Relaxed structures: amorphous Hf93Al7 oxynitride with 5% N

A learned potential made each cell by melting and quenching, and DFT then relaxed it at 0 K.

A cell of the glass, with its volume free (Al2Hf33N4O63), relaxed in r2SCAN+rVV10:
102
Lattice="10.6874 0 0 0 10.6874 0 0 0 10.6874" pbc="T T T"
O 2.92 7.354 0.113
O 6.143 9.835 0.217
O 3.065 0.227 0.252
O 5.515 7.143 0.342
N 9.096 1.527 0.476
O 10.592 4.747 0.638
N 5.659 4.539 0.762
O 1.372 2.609 0.918
O 7.957 3.857 1.14
Hf 9.736 10.266 1.063
O 7.875 7.787 1.226
Hf 10.178 6.831 1.324
O 3.137 5.077 1.54
Hf 7.089 5.813 1.689
O 4.227 8.869 1.838
Hf 5.871 2.811 1.886
Hf 2.463 1.189 2.035
O 4.557 1.286 2.038
Al 8.698 2.491 2.042
O 10.504 8.626 2.087
Hf 6.378 8.987 2.11
O 0.613 0.273 2.17
Hf 1.213 4.271 2.225
O 1.178 6.343 2.209
Hf 3.218 7.076 2.36
O 8.17 10.162 2.398
O 9.001 5.845 2.652
O 5.8 7.121 2.831
O 10.161 2.872 2.906
N 7.349 1.962 3.162
O 2.358 2.935 3.339
O 6.633 4.744 3.418
O 2.155 8.127 3.588
N 2.856 0.104 3.771
O 5.009 2.941 3.808
Hf 0.783 9.625 3.787
O 6.135 9.93 3.875
Hf 4.719 0.692 4.05
O 3.671 6.168 4.169
O 0.514 4.624 4.255
Hf 7.985 0.148 4.41
Al 6.733 3.19 4.511
Hf 9.376 5.471 4.642
Hf 5.85 6.251 4.643
O 9.555 9.506 4.666
O 0.73 0.69 4.849
O 7.769 6.981 4.771
Hf 0.098 2.536 4.861
Hf 3.415 3.646 4.973
O 10.623 7.104 5.067
O 8.174 3.926 5.315
Hf 1.95 7.129 5.384
O 9.114 1.481 5.476
O 4.001 1.785 5.621
O 1.685 9.119 5.721
O 6.585 1.838 5.801
O 5.226 4.619 5.754
Hf 2.392 0.311 6.038
O 1.859 2.639 5.982
O 4.435 10.113 5.984
O 2.498 5.143 6.144
Hf 8.932 8.051 6.067
O 7.529 9.613 6.161
O 5.389 7.207 6.382
O 10.359 3.416 6.734
O 9.03 5.974 6.675
Hf 8.472 2.682 7.01
Hf 5.743 9.156 7.037
Hf 5.097 1.893 7.332
O 2.847 7.281 7.256
Hf 4.268 5.644 7.358
O 0.848 0.235 7.554
O 3.799 3.524 7.579
Hf 1.581 3.907 7.6
O 10.358 8.235 7.643
O 3.39 0.893 7.937
O 6.712 2.952 8.137
O 7.869 7.791 8.076
O 0.591 5.614 8.173
O 6.048 0.249 8.252
O 8.73 1.014 8.272
Hf 9.965 10.064 8.391
Hf 9.389 6.151 8.581
O 5.547 5.32 8.902
O 5.261 8.463 8.895
O 1.116 2.536 9.039
O 8.996 3.96 8.985
O 2.881 5.435 9.01
Hf 1.737 7.263 8.982
O 2.471 9.193 9.139
Hf 1.986 0.586 9.267
Hf 7.296 0.663 9.797
Hf 6.966 4.066 9.84
Hf 7.06 7.975 9.898
O 10.557 7.258 10.046
O 8.512 9.625 9.991
O 0.27 10.402 10.059
O 7.901 6.017 10.159
Hf 10.36 3.007 10.397
Hf 4.054 9.119 10.509
O 6.292 2.145 10.617
Hf 4.218 5.62 10.56

A cell of the glass, with its volume free (Al3Hf32N3O64), relaxed in r2SCAN+rVV10:
102
Lattice="10.7096 0 0 0 10.7096 0 0 0 10.7096" pbc="T T T"
O 4.012 9.164 0.12
O 3.501 2.488 0.299
Hf 9.111 4.12 0.29
Hf 1.221 6.507 0.255
N 7.799 5.808 0.38
O 3.973 5.829 0.461
O 1.778 4.376 0.554
O 7.188 9.394 0.615
O 9.395 0.345 0.865
O 5.969 0.847 0.912
Hf 8.176 7.744 1.167
O 10.233 8.008 1.169
Hf 5.743 5.456 1.339
Hf 5.331 9.443 1.488
O 1.18 9.967 1.633
O 0.82 1.971 1.666
O 6.083 7.472 1.657
O 8.772 2.943 1.921
O 10.344 4.989 1.867
Hf 4.793 2.068 2.006
O 1.655 7.239 2.032
O 4.011 0.126 2.355
O 5.676 3.745 2.509
Hf 1.408 3.904 2.535
Al 0.406 8.653 2.623
Hf 9.71 1.219 2.723
Hf 2.115 0.569 2.847
O 2.92 2.487 2.968
O 8.258 7.848 3.136
O 9.815 9.833 3.143
O 7.221 5.56 3.159
O 4.627 5.928 3.302
O 4.327 8.495 3.274
O 6.454 9.541 3.494
Hf 9.09 4.685 3.566
Hf 2.876 7.145 3.578
O 5.655 1.351 3.785
O 2.287 5.103 3.835
Hf 6.272 7.359 3.832
O 10.653 3.289 3.928
O 8.324 0.921 4.128
O 0.584 0.89 4.194
Al 6.194 4.422 4.163
O 1.251 8.472 4.2
Hf 8.356 9.473 4.513
Hf 4.759 10.288 4.453
O 7.717 3.539 4.632
O 2.784 10.474 4.59
O 9.806 5.988 4.765
Hf 6.92 1.784 5.342
O 5.146 3.429 5.278
Hf 3.733 4.861 5.43
O 5.788 5.842 5.359
O 7.293 7.831 5.513
O 3.05 6.924 5.555
Hf 0.688 2.402 5.695
Hf 1.016 9.977 5.755
O 5.042 8.916 5.932
N 9.884 8.993 5.968
O 2.438 3.462 6.097
Al 10.115 7.086 6.07
O 5.083 0.882 6.2
O 7.424 10.451 6.261
O 1.877 1.026 6.617
O 10.046 1.08 6.553
Hf 5.691 7.092 6.947
O 0.718 6.192 7.043
O 10.411 3.49 7.064
Hf 3.614 1.921 7.223
O 7.464 2.472 7.268
O 4.039 5.67 7.34
O 1.842 9.024 7.318
Hf 2.525 7.085 7.501
O 9.084 7.181 7.466
Hf 5.527 10.068 7.618
Hf 8.584 9.327 7.698
Hf 9.279 2.067 8.108
O 6.825 8.316 8.131
O 6.546 5.695 8.239
O 4.175 8.233 8.215
O 4.731 3.279 8.268
N 3.994 0.404 8.512
Hf 0.538 4.655 8.453
Hf 6.644 3.719 8.722
O 8.71 4.461 8.749
O 7.025 0.05 8.767
O 2.13 3.214 8.77
O 9.534 0.083 8.968
Hf 8.258 6.457 9.051
O 2.184 5.801 9.168
Hf 2.922 9.601 9.269
O 10.492 2.954 9.756
O 9.003 8.381 9.751
O 1.404 0.243 9.882
Hf 3.672 4.3 9.888
O 1.333 8.243 9.891
O 7.902 2.495 9.953
O 10.331 5.749 9.955
Hf 1.568 2.134 10.439
O 5.673 4.062 10.491
Hf 10.581 9.654 10.518
Hf 7.619 0.539 10.564

A cell of the glass, with its volume free (Al2Hf33N4O63), relaxed in r2SCAN+rVV10:
102
Lattice="10.838 0 0 0 10.838 0 0 0 10.838" pbc="T T T"
O 8.475 5.605 0.043
O 3.635 2.87 0.352
O 0.84 1.851 0.455
O 0.981 4.603 0.477
O 2.963 8.087 0.46
O 8.822 8.239 0.567
O 5.608 1.034 0.714
O 3.294 10.747 0.665
O 9.385 2.953 0.791
N 6.495 3.86 1.013
Hf 1.982 6.39 1.14
O 10.513 10.536 1.232
O 7.737 10.648 1.293
O 5.739 7.576 1.378
Hf 1.587 0.291 1.58
Hf 4.751 3.577 1.847
Hf 0.378 3.228 1.921
O 3.342 5.018 1.917
Hf 3.922 8.842 2.022
Hf 8.157 3.958 2.217
O 0.465 7.25 2.244
Hf 9.09 9.456 2.256
O 9.953 4.871 2.447
Hf 6.355 0.709 2.547
Al 6.552 7.126 2.829
O 2.211 9.679 2.842
O 1.665 1.699 2.973
O 7.588 2.197 2.965
O 7.281 5.608 2.971
O 4.745 1.952 3.122
N 3.15 7.283 3.15
O 7.775 8.299 3.207
O 5.328 9.872 3.171
O 1.371 4.266 3.425
O 10.201 2.572 3.65
O 4.981 4.449 3.844
Hf 1.296 8.074 3.801
O 7.953 10.699 3.93
Hf 3.074 5.35 3.973
O 10.493 9.387 4.149
Hf 10.36 4.976 4.411
O 5.947 7.218 4.491
O 8.333 3.954 4.571
Hf 6.615 9.225 4.716
Hf 8.493 1.824 4.815
Hf 1.099 2.25 4.894
Hf 4.759 2.691 5.035
Hf 6.921 5.354 5.027
O 1.192 6.229 4.989
O 9.062 6.325 5.235
O 6.454 1.46 5.325
O 2.845 3.43 5.342
O 10.244 1.045 5.627
O 1.884 8.932 5.652
O 3.704 5.976 5.901
N 0.238 3.808 5.995
Hf 0.213 10.067 5.997
O 5.057 9.274 6.119
O 5.833 3.999 6.163
O 1.778 0.758 6.29
O 7.59 8.743 6.351
Hf 3.49 7.946 6.455
O 4.455 1.607 6.744
O 8.286 2.361 6.832
Hf 1.855 5.027 6.882
O 7.033 6.104 6.912
Hf 8.804 7.258 6.985
O 10.053 8.976 7.293
Hf 6.422 1.765 7.498
O 1.999 6.956 7.623
Hf 10.095 2.994 7.664
Hf 3.173 0.548 7.806
Hf 5.291 5.261 7.83
Hf 6.187 8.856 7.917
O 3.435 4.362 8.034
O 4.775 7.297 7.972
O 6.945 10.728 7.994
O 3.261 9.362 8.117
O 9.998 6.715 8.483
O 5.976 3.425 8.62
N 0.797 4.281 8.585
O 10.58 1.476 8.758
O 8.999 4.189 8.808
O 7.848 7.898 8.783
O 5.01 0.744 9.139
O 2.67 1.739 9.24
Hf 2.292 7.943 9.372
O 0.934 9.438 9.46
O 6.213 5.734 9.597
Hf 9.984 8.631 9.559
O 7.81 1.87 9.783
Hf 2.435 3.894 9.772
O 8.92 10.339 9.815
Hf 10.341 5.357 9.923
Hf 7.332 3.958 10.02
O 6.06 9.031 9.996
O 2.85 5.881 10.109
Hf 6.861 0.078 10.171
O 0.569 7.105 10.418
Hf 9.803 1.193 10.512
Al 4.038 1.243 10.557
Hf 7.11 7.263 10.635

A cell of the glass, with its volume free (Al3Hf32N3O64), relaxed in r2SCAN+rVV10:
102
Lattice="10.5959 0 0 0 10.5959 0 0 0 10.5959" pbc="T T T"
Hf 4.841 7.542 0.021
O 8.035 9.948 0.005
Hf 5.43 3.641 0.309
Hf 10.265 0.481 0.546
Hf 0.337 5.642 0.537
O 4.605 5.56 0.507
N 5.89 1.631 0.701
O 8.672 1.807 0.719
O 9.836 3.914 0.75
O 2.031 4.244 1.036
O 1.688 9.443 1.029
N 5.158 9.498 0.99
O 1.213 1.679 1.064
Al 6.986 8.904 1.148
Hf 7.701 6.154 1.175
O 3.393 7.487 1.507
O 8.624 8.014 1.652
O 3.556 0.585 1.877
O 6.82 4.355 1.96
O 4.371 3.704 2.137
O 6.265 7.366 2.121
Hf 3.241 5.572 2.158
Hf 2.774 2.393 2.293
O 1.176 6.305 2.302
O 9.203 5.551 2.4
Hf 5.657 0.658 2.517
Hf 8.685 3.387 2.518
Hf 3.078 9.218 2.514
O 10.198 10.41 2.455
O 7.245 10.02 2.583
O 7.014 2.127 3.173
Hf 8.898 9.122 3.257
O 4.883 5.814 3.617
O 9.409 1.941 3.691
O 1.514 2.107 3.764
Hf 5.72 3.777 3.8
O 4.751 9.667 3.833
O 4.525 1.895 3.852
O 2.691 4.481 3.945
Hf 10.463 6.093 3.945
Hf 5.663 7.796 4.042
O 1.836 9.889 3.993
O 3.175 7.671 4.16
O 10.377 4.122 4.303
Hf 0.269 0.613 4.45
O 7.641 4.177 4.364
O 10.331 8.141 4.463
Al 7.978 1.339 4.591
O 7.538 8.121 4.621
O 8.969 10.39 4.905
O 6.499 0.601 5.131
Hf 3.553 5.897 5.32
O 1.371 6.26 5.329
Hf 1.461 3.49 5.384
Hf 4.533 0.509 5.512
O 9.072 6.127 5.511
Hf 1.628 8.442 5.549
O 4.964 4.222 5.689
O 5.159 7.097 5.895
O 2.992 1.899 5.98
Hf 8.892 4.087 5.981
O 0.424 1.891 6.1
O 8.158 2.142 6.206
Hf 8.904 8.092 6.227
O 0.6 10.038 6.279
O 3.115 9.854 6.547
O 0.169 4.376 6.803
O 2.709 4.702 6.803
O 5.669 9.677 6.751
O 2.723 7.318 7
O 5.256 1.647 7.098
Hf 7.079 0.606 7.295
Hf 1.776 0.827 7.295
O 0.063 7.595 7.275
Hf 4.214 3.295 7.351
Hf 4.467 8.312 7.442
Hf 1.141 5.917 7.696
O 8.385 9.598 7.65
O 7.924 7.146 7.751
O 8.254 4.425 7.883
O 2.451 2.619 8.22
O 5.04 6.765 8.608
Hf 6.799 5.745 8.675
O 5.334 4.074 8.806
O 7.845 1.823 8.866
O 5.971 0.179 9.125
O 2.287 0.193 9.185
O 0.55 4.513 9.303
Hf 8.649 8.363 9.349
O 10.559 1.835 9.385
O 3.769 8.834 9.377
Hf 9.084 3.296 9.495
O 1.509 6.816 9.683
Hf 1.698 8.847 9.819
O 10.393 9.475 9.764
Hf 1.645 2.872 10.022
N 6.92 7.456 10.232
Hf 4.362 0.361 10.287
Al 7.266 0.95 10.308
O 7.378 4.606 10.262
O 9.375 6.569 10.261
O 3.613 2.436 10.545

A cell of the glass, with its volume free (AlHf33N3O63), relaxed in r2SCAN+rVV10:
100
Lattice="10.6321 0 0 0 10.6321 0 0 0 10.6321" pbc="T T T"
Hf 0.155 1.126 0.23
Hf 4.007 1.154 0.236
O 2.226 7.777 0.35
O 10.55 5.493 0.76
O 5.407 8.595 0.917
O 7.927 5.627 0.995
Hf 7.196 1.783 1.115
Hf 1.248 4.047 1.231
Hf 4.045 6.946 1.204
O 2.457 0.119 1.282
O 3.113 2.711 1.454
O 10.494 10.024 1.53
Hf 9.294 7.013 1.706
O 5.353 0.688 1.776
O 2.854 5.329 1.778
O 0.545 2.156 2.044
O 8.618 3.145 1.994
O 5.923 3.313 1.969
Hf 1.653 8.993 1.997
O 7.832 0.266 2.259
O 5.332 5.94 2.494
Hf 6.31 9.555 2.461
Hf 7.323 4.655 2.663
O 0.371 7.516 2.748
Hf 4.175 4.096 2.753
N 8.057 8.276 2.784
O 3.102 7.935 2.952
Hf 2.226 1.357 3.06
O 0.769 4.498 3.214
Hf 9.386 9.934 3.221
O 9.11 5.649 3.303
Hf 9.954 3.022 3.683
O 1.438 10.104 3.701
O 3.764 0.473 4.021
O 3.186 2.91 3.993
O 5.318 8.931 4.01
O 9.391 1.101 4.081
Hf 1.474 6.35 4.178
O 3.469 5.727 4.318
O 6.881 5.696 4.348
O 7.878 3.228 4.448
O 1.034 1.968 4.571
Hf 5.217 6.937 4.554
O 5.165 3.742 4.757
Hf 8.582 6.967 4.837
O 9.573 8.845 4.922
Hf 3.111 9.486 5.137
O 7.204 10.521 5.162
O 1.715 8.005 5.312
Hf 4.495 1.791 5.389
O 10.434 6.618 5.691
O 6.944 7.719 5.664
Hf 8.262 1.42 5.785
O 9.91 3.032 5.844
O 1.566 5.006 5.837
Hf 6.802 4.285 5.931
Hf 3.504 4.554 6.037
O 4.259 8.067 5.988
O 8.471 5.332 6.327
O 5.306 5.745 6.316
O 4.484 10.616 6.339
O 6.334 2.184 6.397
Hf 6.032 9.334 6.371
Hf 0.966 1.683 6.484
Hf 0.191 8.799 6.483
O 9.887 0.276 6.715
N 3.137 2.553 6.706
Hf 10.388 4.794 6.792
N 1.813 10.296 6.774
O 0.824 3.207 7.818
O 9.206 8.543 7.775
O 8.35 1.811 7.907
O 6.361 4.149 7.953
O 3.618 4.98 7.986
O 6.755 10.462 7.967
O 5.716 8.06 8.182
O 1.332 8.017 8.318
Hf 5.599 6.004 8.445
Hf 6.439 2.227 8.564
Hf 8.839 10.551 8.647
Hf 2.679 3.31 8.746
O 10.171 5.479 8.692
Hf 2.072 9.908 8.733
O 7.61 6.165 9.103
Al 8.586 7.626 9.152
O 0.196 10.391 9.287
O 4.47 2.559 9.433
Hf 5.875 9.393 9.637
O 3.919 10.104 9.583
O 2.075 1.433 9.688
Hf 0.981 6.598 9.786
O 7.833 9.069 9.9
O 1.962 4.779 10.008
O 7.461 3.169 10.126
O 6.135 0.848 10.156
Hf 8.943 4.545 10.194
O 4.718 6.22 10.173
O 9.878 7.566 10.386
O 8.85 0.931 10.468
O 10.462 3.123 10.472
